Relaxed point defects in SbHfLu7W11O48 (P1)

Each is one defect in a periodic cell, named by the atoms that it adds and removes. Nearby atoms may have rearranged, and its site needn't be the most stable one. Unless it was free, the lattice is the bulk crystal's, which may come from another functional.

One O vacancy (Hf2Lu14O95Sb2W22), relaxed in r2SCAN:
135
Lattice="9.9796 0.0118 9.8581 0.0104 -0.039 -19.7266 20.002 13.7536 9.856" pbc="T T T"
O 3.457 1.158 -13.91
O 6.302 0.861 -13.366
O 7.822 4.492 -13.396
O 5.122 3.463 -12.913
Hf 4.616 1.531 -12.364
Lu 9.651 5.185 -12.335
O 0.704 0.445 -11.621
O 10.214 3.214 -11.61
O 11.283 6.004 -11.138
O 13.662 7.665 -11.123
O 8.287 5.631 -10.656
O 5.789 1.795 -10.601
W 12.488 6.807 -10.112
O 10.971 1.933 -9.142
O 13.32 5.589 -9.123
O 11.692 7.976 -9.046
W 18.906 11.767 -8.899
W 6.134 1.908 -8.848
O 7.865 2.137 -8.593
O 17.169 11.481 -8.504
O 5.238 3.258 -8.141
O 5.623 0.408 -8.043
Lu 9.702 1.6 -7.366
Lu 14.642 5.165 -7.414
O 10.052 3.681 -6.807
O 14.275 7.295 -6.786
O 10.705 6.467 -6.605
O 12.822 4.534 -6.344
O 11.196 0.998 -6.039
W 11.107 4.856 -5.998
W 13.815 8.809 -5.992
O 8.175 1.171 -5.77
O 19.14 8.888 -5.619
O 15.758 4.901 -5.525
Sb 22.484 13.715 -5.157
W 7.41 0.051 -4.639
O 14.093 8.651 -4.251
O 10.827 4.819 -4.245
O 3.538 1.127 -4.087
O 21.721 12.44 -4.045
W 18.813 8.83 -3.878
W 16.078 4.799 -3.791
O 17.075 9.089 -3.626
O 6.368 0.95 -3.502
O 7.819 4.526 -3.483
O 19.254 7.238 -3.236
O 15.659 6.341 -3.043
O 19.746 10.09 -3.049
Hf 4.592 1.576 -2.544
Lu 15.326 8.481 -2.455
Lu 20.317 12.128 -2.496
Lu 9.652 5.239 -2.45
O 0.731 0.419 -1.677
O 10.236 3.291 -1.662
O 24.733 10.473 -1.715
O 24.27 13.345 -1.748
O 12.96 2.209 -1.382
O 11.347 6.046 -1.335
O 22.063 11.502 -1.252
O 13.702 7.733 -1.221
W 11.211 1.963 -1.015
W 23.784 11.788 -1.008
O 5.859 1.942 -0.801
O 16.701 8.07 -0.789
O 19.042 11.948 -0.693
W 12.498 6.858 -0.259
W 17.479 6.849 0.239
O 10.988 1.854 0.729
O 24.083 11.856 0.742
O 13.299 5.651 0.768
W 6.237 1.958 0.948
W 18.845 11.788 1.064
O 7.966 2.183 1.229
O 16.273 6.045 1.258
O 18.686 7.643 1.262
O 17.151 11.451 1.448
O 5.771 0.402 1.646
O 19.873 10.464 1.664
O 29.367 13.317 1.686
O 5.309 3.255 1.751
Lu 25.436 12.072 2.433
Lu 14.637 5.241 2.473
Lu 20.293 8.505 2.458
Lu 9.778 1.583 2.589
O 10.1 3.712 3.052
O 10.747 6.505 3.237
O 14.284 7.295 3.173
O 14.902 10.118 3.192
O 24.747 10.19 3.22
O 12.855 4.561 3.543
O 22.076 9.129 3.588
O 11.332 0.981 3.792
W 11.138 4.893 3.862
W 13.863 8.865 3.885
O 8.22 1.29 4.184
O 19.033 8.852 4.212
O 15.836 4.911 4.298
O 26.431 12.645 4.285
Sb 22.764 13.624 4.449
W 7.458 0.095 5.239
O 10.84 4.872 5.613
O 14.101 8.792 5.645
O 21.815 12.554 5.711
W 16.087 4.843 6.049
W 18.809 8.868 5.973
O 28.644 12.92 6.119
O 17.094 9.161 6.34
O 19.269 7.287 6.637
O 19.817 10.135 6.686
O 15.074 3.544 6.755
O 15.653 6.404 6.759
Lu 20.477 12.172 7.216
Lu 15.31 8.504 7.431
O 24.814 10.529 7.974
O 24.358 13.414 8.14
O 12.952 2.25 8.461
O 22.151 11.526 8.539
W 11.21 1.983 8.833
W 23.876 11.807 8.775
O 18.324 5.744 9.115
O 16.635 8.085 9.143
O 19.131 11.867 9.088
W 17.48 6.902 10.163
O 24.192 11.75 10.508
O 21.626 8.031 10.626
O 16.309 6.043 11.177
O 18.645 7.751 11.193
O 19.885 10.512 11.522
O 29.306 13.304 11.718
Lu 20.345 8.547 12.331
Lu 25.298 12.177 12.365
O 22.14 9.226 13.392
O 23.653 12.956 13.394
O 26.615 12.67 14.088
O 28.687 13 16.033
